Relaxed structures: Fm-3m Cs2TeBr6(111) on Fm-3m PbSe(111)

2 cells of Cs2TeBr6(111) on 6 of PbSe(111), with [10-1] along [11-2]; the film is strained by −2.2% and −2.2% in the plane and +1.5% along its normal. The learned potential PET-MAD placed the film on the substrate, for up to three pairs of terminations. DFT then relaxed up to 6 Å on each side of the interface, with the rest of the substrate held and the rest of the film rigid, and the same atoms of each slab alone.

The interface (36 Br, 12 Cs, 42 Pb, 42 Se and 6 Te atoms), relaxed in r2SCAN+rVV10:
138
Lattice="-6.5178 -3.763 0 6.5178 -11.2891 0 0 0 57.6" pbc="T T F"
Pb 2.068 -8.842 7.297
Pb -0.104 -5.079 7.297
Pb -2.277 -1.316 7.297
Se 4.255 -10.086 8.672
Se 2.083 -6.323 8.672
Se -0.09 -2.56 8.672
Se 2.237 -13.753 8.791
Se 0.064 -9.99 8.791
Se -2.109 -6.227 8.791
Pb 2.114 -11.316 10.471
Pb -0.058 -7.553 10.471
Pb -2.231 -3.79 10.471
Pb 4.334 -7.538 10.609
Pb 2.162 -3.776 10.609
Pb -0.011 -0.013 10.609
Se -0.051 -12.574 12.297
Se -2.224 -8.81 12.297
Se -4.397 -5.048 12.297
Se 4.399 -12.51 12.365
Se 2.226 -8.747 12.365
Se 0.054 -4.984 12.365
Pb 0 -10.035 14.107
Pb 4.345 -10.035 14.107
Pb -2.173 -6.272 14.107
Pb 2.173 -6.272 14.107
Pb -4.345 -2.509 14.107
Pb 0 -2.509 14.107
Se 2.173 -11.289 15.881
Se 0 -7.526 15.881
Se 4.345 -7.526 15.881
Se -2.173 -3.763 15.881
Se 2.173 -3.763 15.881
Se 0 0 15.881
Pb 0 -12.543 17.655
Pb -2.173 -8.78 17.655
Pb 2.173 -8.78 17.655
Pb -4.345 -5.017 17.655
Pb 0 -5.017 17.655
Pb -2.173 -1.254 17.655
Se 0 -10.035 19.429
Se 4.345 -10.035 19.429
Se -2.173 -6.272 19.429
Se 2.173 -6.272 19.429
Se -4.345 -2.509 19.429
Se 0 -2.509 19.429
Pb 2.173 -11.289 21.202
Pb 0 -7.526 21.202
Pb 4.345 -7.526 21.202
Pb -2.173 -3.763 21.202
Pb 2.173 -3.763 21.202
Pb 0 0 21.202
Se 0 -12.543 22.976
Se -2.173 -8.78 22.976
Se 2.173 -8.78 22.976
Se -4.345 -5.017 22.976
Se 0 -5.017 22.976
Se -2.173 -1.254 22.976
Pb 0 -10.035 24.75
Pb 4.345 -10.035 24.75
Pb -2.173 -6.272 24.75
Pb 2.173 -6.272 24.75
Pb -4.345 -2.509 24.75
Pb 0 -2.509 24.75
Se -2.153 -11.254 26.53
Se 2.168 -11.294 26.499
Se -0.06 -7.551 26.508
Se -6.484 -3.757 26.521
Se -2.224 -3.804 26.508
Se -4.339 -7.528 26.573
Pb 0.023 -12.517 28.176
Pb -2.18 -8.778 28.243
Pb -4.331 -5.029 28.219
Pb -2.079 -1.236 28.346
Pb 2.222 -8.706 28.368
Pb 0.055 -4.996 28.447
Se 4.364 -10.029 29.949
Se 2.181 -13.744 30.07
Se 0.068 -10.063 30.1
Se 2.111 -6.271 30.146
Se -2.237 -6.279 30.171
Se -0.045 -2.572 30.158
Pb 2.368 -11.21 31.343
Pb 0.026 -7.541 31.513
Pb -2.192 -3.712 31.489
Cs 1.907 -3.698 33.483
Br -1.375 -5.577 34.236
Br -1.585 -1.853 34.237
Br -1.452 -9.436 34.268
Br -4.723 -3.726 34.284
Br 4.978 -9.371 34.405
Br 1.904 -7.554 34.395
Cs 1.668 -11.323 34.907
Te 6.114 -11.329 35.869
Te -0.39 -7.518 35.902
Br -2.65 -7.527 37.346
Br 0.7 -2.011 37.349
Br 0.683 -5.639 37.489
Cs -2.583 -3.809 37.51
Br 0.681 -13.275 37.627
Br 3.969 -11.367 37.582
Br 0.62 -9.385 37.626
Cs 3.933 -7.55 37.572
Br 2.834 -13.185 40.691
Br -0.401 -11.326 40.694
Cs 6.105 -11.326 40.672
Br 2.842 -9.463 40.692
Cs -0.412 -7.563 40.672
Br -3.676 -5.7 40.692
Br 2.834 -5.659 40.691
Br -0.401 -3.8 40.694
Te 3.928 -7.56 42.281
Te -2.589 -3.796 42.281
Cs 1.752 -11.323 43.889
Br 5.028 -9.462 43.866
Br -1.498 -9.422 43.868
Br 1.742 -7.56 43.871
Br -1.49 -5.699 43.866
Br -4.776 -3.797 43.871
Cs 1.752 -3.796 43.889
Br -1.498 -1.896 43.868
Cs 3.93 -7.561 47.022
Cs -2.588 -3.798 47.022
Br 0.662 -13.216 47.088
Br 3.939 -11.325 47.084
Br 0.662 -9.433 47.079
Br -2.579 -7.561 47.084
Br 0.662 -5.69 47.088
Br 0.662 -1.907 47.079
Te 1.757 -11.322 48.699
Te 1.757 -3.796 48.699
Cs 6.098 -11.322 50.145
Cs -0.42 -7.559 50.145
Br -0.457 -11.32 50.25
Br 2.861 -9.402 50.247
Br -3.657 -5.639 50.247
Br -0.457 -3.794 50.25
Br 2.861 -13.235 50.255
Br 2.861 -5.709 50.255

The strained slab of Fm-3m Cs2TeBr6(111) alone (36 Br, 12 Cs and 6 Te atoms), relaxed in r2SCAN+rVV10:
54
Lattice="-6.5178 -3.763 0 6.5178 -11.2891 0 0 0 30.24" pbc="T T F"
Br -1.546 -9.475 7.164
Br 4.977 -9.4 7.165
Br 1.789 -7.547 7.167
Br -1.54 -5.637 7.164
Br -4.731 -3.785 7.167
Br -1.548 -1.95 7.164
Cs 1.739 -11.316 7.299
Cs 1.739 -3.789 7.298
Te 6.084 -11.32 8.707
Te -0.432 -7.556 8.707
Br 0.666 -13.187 10.329
Br 3.892 -11.327 10.328
Br 0.662 -9.448 10.331
Br -2.625 -7.563 10.327
Br 0.667 -5.66 10.329
Br 0.66 -1.923 10.331
Cs 3.915 -7.558 10.384
Cs -2.604 -3.796 10.383
Br 2.815 -13.181 13.531
Br -0.42 -11.322 13.534
Cs 6.086 -11.322 13.513
Br 2.823 -9.458 13.533
Cs -0.432 -7.559 13.513
Br -3.695 -5.695 13.533
Br 2.815 -5.655 13.531
Br -0.42 -3.796 13.534
Te 3.909 -7.555 15.121
Te -2.609 -3.792 15.121
Cs 1.733 -11.318 16.729
Br 5.009 -9.458 16.706
Br -1.517 -9.418 16.709
Br 1.723 -7.556 16.711
Br -1.509 -5.695 16.706
Br -4.795 -3.792 16.711
Cs 1.733 -3.792 16.729
Br -1.517 -1.892 16.709
Br 0.643 -13.211 19.928
Br 3.92 -11.32 19.925
Br 0.643 -9.429 19.919
Br -2.598 -7.557 19.925
Cs 3.91 -7.557 19.862
Br 0.643 -5.685 19.928
Cs -2.607 -3.794 19.862
Br 0.643 -1.903 19.919
Te 1.738 -11.317 21.539
Te 1.738 -3.791 21.539
Cs 6.079 -11.317 22.985
Cs -0.439 -7.554 22.985
Br 2.842 -13.231 23.095
Br -0.476 -11.316 23.09
Br 2.842 -9.398 23.087
Br 2.842 -5.705 23.095
Br -3.676 -5.635 23.087
Br -0.476 -3.789 23.09
